Relaxed point defects in Ga3AsS3 (Cm)

Each is one defect in a periodic cell, named by the atoms that it adds and removes. Nearby atoms may have rearranged, and its site needn't be the most stable one. Unless it was free, the lattice is the bulk crystal's, which may come from another functional.

Ga in place of one As atom (As7Ga25S24, charge -1, atomic moments summing to 0.6 μB), loosely relaxed in r2SCAN+rVV10:
56
Lattice="-7.4542 7.5719 0.0849 7.4542 7.5719 -0.0849 -7.3195 0 -10.5576" pbc="T T T"
Ga -7.344 3.809 -10.491
Ga -3.634 7.575 -10.544
Ga -7.344 11.346 -10.485
Ga -13.339 7.553 -9.509
As -5.762 7.564 -9.463
As -9.48 3.777 -9.425
As -9.48 11.356 -9.423
S -5.45 3.829 -9.197
S -9.249 7.572 -9.197
S -1.702 7.572 -9.242
S -5.448 11.3 -9.192
Ga -5.565 1.761 -8.016
Ga -1.741 5.597 -7.97
Ga -1.733 9.547 -7.96
Ga -5.559 13.362 -8.009
Ga -9.237 5.631 -7.922
Ga -5.474 5.755 -7.947
Ga -5.481 9.375 -7.946
Ga -9.231 9.51 -7.913
S -3.618 1.871 -6.579
S -3.6 5.714 -6.552
S -3.608 9.441 -6.557
S -3.613 13.284 -6.574
S 0.078 5.619 -6.546
S -7.347 5.67 -6.534
S -7.335 9.48 -6.521
S 0.09 9.532 -6.535
Ga -3.696 3.762 -5.265
Ga -0.004 7.573 -5.299
Ga -3.69 11.389 -5.266
Ga -7.453 7.572 -5.203
As -5.809 3.779 -4.154
As -2.098 7.567 -4.188
As -5.805 11.364 -4.161
As -9.556 7.564 -4.083
S -1.77 3.759 -3.961
S 1.923 7.572 -3.981
S -1.756 11.383 -3.968
S -5.534 7.571 -3.889
Ga -1.781 1.821 -2.666
Ga 1.938 5.609 -2.721
Ga -1.768 5.727 -2.707
Ga -1.772 9.418 -2.718
Ga 1.937 9.534 -2.716
Ga -1.77 13.318 -2.653
Ga -5.487 5.594 -2.636
Ga -5.492 9.552 -2.64
S 0.102 1.879 -1.269
S -3.603 5.63 -1.3
S 0.088 5.703 -1.293
S 3.805 5.666 -1.324
S -3.602 9.541 -1.303
S 0.074 9.458 -1.299
S 3.813 9.487 -1.319
S 0.122 13.292 -1.243
Ga -3.893 7.588 -0.016

S in place of one As atom (As15Ga48S49, charge +1), relaxed in r2SCAN+rVV10:
112
Lattice="-14.9083 0 0.1698 7.3195 7.5719 10.5576 -7.3195 7.5719 -10.5576" pbc="T T T"
Ga -11.088 7.567 -10.483
As -13.205 7.576 -9.385
S -9.132 7.576 -9.209
S -20.396 7.573 -9.112
S -16.621 7.577 -9.103
Ga -12.919 5.747 -7.877
Ga -12.913 9.403 -7.878
S -7.309 5.684 -6.571
S -7.306 9.441 -6.58
S -11.046 5.689 -6.488
S -11.047 9.44 -6.479
S -18.502 5.713 -6.412
S -14.775 5.652 -6.438
S -18.506 9.415 -6.401
S -14.772 9.475 -6.447
Ga -11.173 3.775 -5.153
Ga -3.723 3.783 -5.224
Ga -7.419 7.569 -5.175
Ga -11.172 11.363 -5.151
Ga -3.723 11.356 -5.222
Ga -14.892 7.569 -5.104
As -5.849 3.796 -4.151
As -5.851 11.354 -4.153
As -13.295 3.789 -4.062
As -9.556 7.576 -4.117
As -13.295 11.363 -4.061
As -17.012 7.576 -4.02
S -9.245 3.781 -3.852
S -5.484 7.575 -3.914
S -9.242 11.369 -3.853
S -16.688 3.785 -3.784
S -12.953 7.576 -3.825
S -16.686 11.364 -3.782
Ga -13.023 1.956 -2.555
Ga -5.548 1.963 -2.642
Ga -12.991 5.615 -2.553
Ga -5.534 5.615 -2.634
Ga -9.267 5.751 -2.592
Ga -9.262 9.399 -2.594
Ga -12.995 9.536 -2.551
Ga -5.539 9.536 -2.633
Ga -13.02 13.195 -2.556
Ga -5.545 13.184 -2.645
Ga -16.726 5.748 -2.51
Ga -16.721 9.402 -2.509
S -3.674 1.905 -1.257
S -3.667 9.478 -1.253
S -3.677 13.22 -1.25
S -7.398 1.862 -1.196
S -11.123 5.65 -1.16
S -3.668 5.649 -1.244
S -7.394 5.691 -1.211
S -7.396 9.434 -1.203
S -11.12 9.478 -1.169
S -7.398 13.264 -1.205
S -14.856 1.826 -1.101
S -11.158 1.908 -1.134
S -14.85 5.678 -1.125
S -14.851 9.451 -1.115
S -11.16 13.219 -1.126
S -14.853 13.305 -1.105
Ga -0.077 3.762 0.019
Ga -0.076 11.377 0.021
Ga -7.507 3.786 0.128
Ga -3.787 7.569 0.085
Ga -7.507 11.351 0.127
Ga -11.157 15.14 0.125
Ga -11.239 7.57 0.166
As -2.188 3.794 1.122
As -2.188 11.357 1.122
As -9.63 3.794 1.214
As -13.366 7.577 1.248
As -5.91 7.576 1.169
As -9.63 11.358 1.214
S -5.571 3.792 1.41
S -1.845 7.575 1.364
S -5.572 11.359 1.409
S -13.017 3.763 1.457
S -9.304 7.576 1.451
S -13.016 11.388 1.462
Ga -1.897 1.961 2.619
Ga -1.882 5.617 2.636
Ga -1.886 9.532 2.638
Ga -1.895 13.191 2.616
Ga -9.312 1.981 2.728
Ga -9.328 5.62 2.725
Ga -5.61 5.753 2.684
Ga -5.608 9.398 2.682
Ga -9.333 9.532 2.727
Ga -9.307 13.172 2.722
Ga -13.038 1.907 2.805
Ga -13.065 5.748 2.769
Ga -13.062 9.401 2.77
Ga -13.042 13.243 2.809
S -0.014 5.647 4.029
S -0.013 9.481 4.022
S -7.466 5.647 4.119
S -11.195 5.675 4.146
S -3.735 5.694 4.067
S -3.738 9.433 4.076
S -7.465 9.481 4.111
S -11.197 9.45 4.157
Ga -7.584 7.569 5.44
Ga -0.133 7.569 5.363
As -9.707 7.574 6.524
As -2.259 7.576 6.464
S 1.805 7.574 6.643
S -5.643 7.575 6.727
Ga -9.409 5.76 8.049
Ga -1.95 5.752 7.977
Ga -9.408 9.388 8.045
Ga -1.946 9.398 7.977

As in place of one S atom (As17Ga48S47, charge -1), relaxed in r2SCAN+rVV10:
112
Lattice="-14.9083 0 0.1698 7.3195 7.5719 10.5576 -7.3195 7.5719 -10.5576" pbc="T T T"
Ga -11.1 7.581 -10.466
Ga -18.559 7.566 -10.369
As -13.216 7.589 -9.38
As -20.7 7.591 -9.325
S -16.583 7.569 -9.161
S -9.163 7.583 -9.188
Ga -12.926 5.757 -7.874
Ga -12.913 9.406 -7.862
Ga -20.374 5.779 -7.806
Ga -20.318 9.393 -7.763
S -11.05 5.692 -6.49
S -7.321 5.662 -6.527
S -11.051 9.44 -6.472
S -14.751 9.473 -6.46
S -7.349 9.476 -6.549
S -18.496 5.682 -6.42
S -14.784 5.658 -6.45
As -18.515 9.177 -6.216
Ga -3.71 11.296 -5.288
Ga -3.708 3.79 -5.242
Ga -7.444 7.589 -5.205
Ga -11.169 3.79 -5.146
Ga -14.888 7.586 -5.123
Ga -11.174 11.358 -5.147
As -13.29 3.796 -4.058
As -5.827 3.807 -4.148
As -9.558 7.576 -4.098
As -13.299 11.365 -4.066
As -5.818 11.41 -4.137
As -16.995 7.566 -3.996
S -9.229 3.795 -3.865
S -5.511 7.592 -3.905
S -9.233 11.365 -3.87
S -16.684 3.797 -3.777
S -12.958 7.576 -3.818
S -16.699 11.393 -3.747
Ga -5.54 1.978 -2.637
Ga -5.536 5.637 -2.639
Ga -9.26 5.755 -2.583
Ga -9.262 9.406 -2.595
Ga -12.996 9.539 -2.551
Ga -5.54 9.57 -2.647
Ga -5.539 13.202 -2.616
Ga -12.993 1.965 -2.55
Ga -12.982 5.619 -2.543
Ga -16.695 5.753 -2.482
Ga -16.716 9.426 -2.515
Ga -12.993 13.184 -2.549
S -3.666 1.914 -1.252
S -3.668 9.483 -1.252
S -11.121 1.901 -1.173
S -7.391 1.871 -1.204
S -11.116 5.653 -1.152
S -7.387 5.692 -1.207
S -3.67 5.661 -1.24
S -7.394 9.442 -1.204
S -11.122 9.476 -1.168
S -11.126 13.223 -1.164
S -3.667 13.238 -1.225
S -7.405 13.276 -1.192
S -14.848 1.872 -1.117
S -14.826 5.688 -1.105
S -14.849 9.438 -1.114
S -14.845 13.264 -1.116
Ga -0.05 11.356 0.044
Ga -7.51 3.786 0.14
Ga -0.044 3.784 0.06
Ga -3.785 7.578 0.082
Ga -7.514 11.357 0.125
Ga -11.237 7.572 0.178
As -2.176 3.792 1.13
As -2.171 11.367 1.135
As -9.613 3.762 1.233
As -5.902 7.58 1.179
As -9.629 11.359 1.216
As -13.357 7.578 1.266
S -5.562 3.793 1.413
S -1.849 7.579 1.372
S -5.574 11.366 1.412
S -13.027 3.793 1.484
S -9.296 7.575 1.456
S -13.026 11.365 1.5
Ga -1.873 5.613 2.642
Ga -1.878 9.539 2.644
Ga -1.866 13.194 2.642
Ga -1.883 1.969 2.651
Ga -9.35 5.601 2.727
Ga -5.612 5.748 2.688
Ga -5.605 9.406 2.686
Ga -9.338 9.534 2.727
Ga -9.324 13.211 2.692
Ga -9.401 1.932 2.787
Ga -13.044 5.738 2.765
Ga -13.053 9.405 2.77
S -0.006 5.66 4.032
S -0.007 9.478 4.028
S -7.467 5.66 4.12
S -3.735 5.694 4.07
S -3.736 9.444 4.08
S -7.463 9.476 4.113
S -11.19 5.714 4.16
S -11.189 9.433 4.168
Ga -0.122 7.569 5.367
Ga -7.582 7.569 5.455
As -2.241 7.577 6.459
As -9.699 7.579 6.55
S -5.641 7.575 6.735
S 1.813 7.589 6.655
Ga -1.949 5.748 7.97
Ga -9.395 9.41 8.048
Ga -1.943 9.405 7.966
Ga -9.401 5.754 8.067
